Relaxed structures: Mn2Ga2Se5

A second layer was laid on a sheet of Mn2Ga2Se5, in different stackings. The atoms and the in-plane lattice relaxed, and the threefold axis kept the layers from sliding.

A sheet of Mn2Ga2Se5, spin-polarized, not the ground state, relaxed in r2SCAN+rVV10:
9
Lattice="3.8628 0 0 -1.9314 3.3452 0 0 0 25.9543" pbc="T T F"
Se 1.931 1.115 6.594
Ga 0 2.23 7.68
Se 0 2.23 10.001
Mn 1.931 1.115 11.393
Se 0 0 12.977
Mn 0 2.23 14.561
Se 1.931 1.115 15.954
Ga 1.931 1.115 18.275
Se 0 2.23 19.36

A sheet of Mn2Ga2Se5, spin-polarized, not the ground state, relaxed in rVV10:
9
Lattice="3.9078 0 0 -1.9539 3.3842 0 0 0 25.9543" pbc="T T F"
Se 1.954 1.128 6.503
Ga 0 2.256 7.629
Se 0 2.256 10.036
Mn 1.954 1.128 11.399
Se 0 0 12.977
Mn 0 2.256 14.556
Se 1.954 1.128 15.918
Ga 1.954 1.128 18.325
Se 0 2.256 19.451

A sheet of Mn2Ga2Se5, two layers, parallel, Se over Ga, spin-polarized, relaxed in r2SCAN+rVV10:
18
Lattice="3.8637 0 0 -1.9318 3.346 0 0 0 41.8953" pbc="T T F"
Se 0 2.231 6.54
Ga 0 0 7.626
Se 0 0 9.946
Mn 0 2.231 11.34
Se 1.932 1.115 12.923
Mn 0 0 14.508
Se 0 2.231 15.9
Ga 0 2.231 18.222
Se 0 0 19.306
Se 0 2.231 22.589
Ga 0 0 23.673
Se 0 0 25.995
Mn 0 2.231 27.387
Se 1.932 1.115 28.973
Mn 0 0 30.556
Se 0 2.231 31.949
Ga 0 2.231 34.27
Se 0 0 35.356

A sheet of Mn2Ga2Se5, two layers, parallel, Se over Ga, spin-polarized, relaxed in rVV10:
18
Lattice="3.9095 0 0 -1.9547 3.3857 0 0 0 41.8953" pbc="T T F"
Se 0 2.257 6.427
Ga 0 0 7.552
Se 0 0 9.959
Mn 0 2.257 11.322
Se 1.955 1.129 12.899
Mn 0 0 14.481
Se 0 2.257 15.838
Ga 0 2.257 18.25
Se 0 0 19.378
Se 0 2.257 22.517
Ga 0 0 23.645
Se 0 0 26.057
Mn 0 2.257 27.414
Se 1.955 1.129 28.996
Mn 0 0 30.574
Se 0 2.257 31.937
Ga 0 2.257 34.343
Se 0 0 35.468

A sheet of Mn2Ga2Se5, two layers, parallel, Se over Se, spin-polarized, relaxed in r2SCAN+rVV10:
18
Lattice="3.8622 0 0 -1.9311 3.3447 0 0 0 42.5953" pbc="T T F"
Se 0 2.23 6.542
Ga 0 0 7.629
Se 0 0 9.949
Mn 0 2.23 11.343
Se 1.931 1.115 12.926
Mn 0 0 14.511
Se 0 2.23 15.902
Ga 0 2.23 18.224
Se 0 0 19.31
Se 0 0 23.286
Ga 1.931 1.115 24.372
Se 1.931 1.115 26.693
Mn 0 0 28.085
Se 0 2.23 29.67
Mn 1.931 1.115 31.253
Se 0 0 32.646
Ga 0 0 34.967
Se 1.931 1.115 36.053

A sheet of Mn2Ga2Se5, two layers, parallel, Se over Se, spin-polarized, relaxed in rVV10:
18
Lattice="3.9066 0 0 -1.9533 3.3832 0 0 0 42.5953" pbc="T T F"
Se 0 2.255 6.449
Ga 0 0 7.576
Se 0 0 9.982
Mn 0 2.255 11.347
Se 1.953 1.128 12.924
Mn 0 0 14.506
Se 0 2.255 15.866
Ga 0 2.255 18.276
Se 0 0 19.406
Se 0 0 23.189
Ga 1.953 1.128 24.319
Se 1.953 1.128 26.729
Mn 0 0 28.089
Se 0 2.255 29.671
Mn 1.953 1.128 31.249
Se 0 0 32.613
Ga 0 0 35.02
Se 1.953 1.128 36.146

A sheet of Mn2Ga2Se5, two layers, parallel, Se over a deeper Se, spin-polarized, relaxed in r2SCAN+rVV10:
18
Lattice="3.8648 0 0 -1.9324 3.347 0 0 0 41.8953" pbc="T T F"
Se 0 2.231 6.58
Ga 0 0 7.666
Se 0 0 9.986
Mn 0 2.231 11.379
Se 1.932 1.116 12.961
Mn 0 0 14.546
Se 0 2.231 15.937
Ga 0 2.231 18.259
Se 0 0 19.342
Se 1.932 1.116 22.553
Ga 0 2.231 23.636
Se 0 2.231 25.958
Mn 1.932 1.116 27.349
Se 0 0 28.934
Mn 0 2.231 30.516
Se 1.932 1.116 31.909
Ga 1.932 1.116 34.23
Se 0 2.231 35.315

A sheet of Mn2Ga2Se5, two layers, parallel, Se over a deeper Se, spin-polarized, relaxed in rVV10:
18
Lattice="3.9115 0 0 -1.9558 3.3875 0 0 0 41.8953" pbc="T T F"
Se 0 2.258 6.474
Ga 0 0 7.598
Se 0 0 10.005
Mn 0 2.258 11.366
Se 1.956 1.129 12.943
Mn 0 0 14.523
Se 0 2.258 15.881
Ga 0 2.258 18.291
Se 0 0 19.416
Se 1.956 1.129 22.479
Ga 0 2.258 23.604
Se 0 2.258 26.014
Mn 1.956 1.129 27.372
Se 0 0 28.952
Mn 0 2.258 30.529
Se 1.956 1.129 31.89
Ga 1.956 1.129 34.298
Se 0 2.258 35.422

A sheet of Mn2Ga2Se5, two layers, turned 180°, Se over a deeper Se, spin-polarized, relaxed in r2SCAN+rVV10:
18
Lattice="3.8642 0 0 -1.9321 3.3465 0 0 0 41.8953" pbc="T T F"
Se 0 2.231 6.559
Ga 0 0 7.645
Se 0 0 9.965
Mn 0 2.231 11.359
Se 1.932 1.115 12.941
Mn 0 0 14.527
Se 0 2.231 15.918
Ga 0 2.231 18.24
Se 0 0 19.323
Se 1.932 1.115 22.572
Ga 0 0 23.656
Se 0 0 25.977
Mn 1.932 1.115 27.369
Se 0 2.231 28.954
Mn 0 0 30.537
Se 1.932 1.115 31.93
Ga 1.932 1.115 34.25
Se 0 0 35.336

A sheet of Mn2Ga2Se5, two layers, turned 180°, Se over a deeper Se, spin-polarized, relaxed in rVV10:
18
Lattice="3.9101 0 0 -1.9551 3.3862 0 0 0 41.8953" pbc="T T F"
Se 0 2.258 6.444
Ga 0 0 7.569
Se 0 0 9.976
Mn 0 2.258 11.338
Se 1.955 1.129 12.916
Mn 0 0 14.497
Se 0 2.258 15.855
Ga 0 2.258 18.265
Se 0 0 19.391
Se 1.955 1.129 22.503
Ga 0 0 23.632
Se 0 0 26.042
Mn 1.955 1.129 27.4
Se 0 2.258 28.979
Mn 0 0 30.557
Se 1.955 1.129 31.919
Ga 1.955 1.129 34.325
Se 0 0 35.45
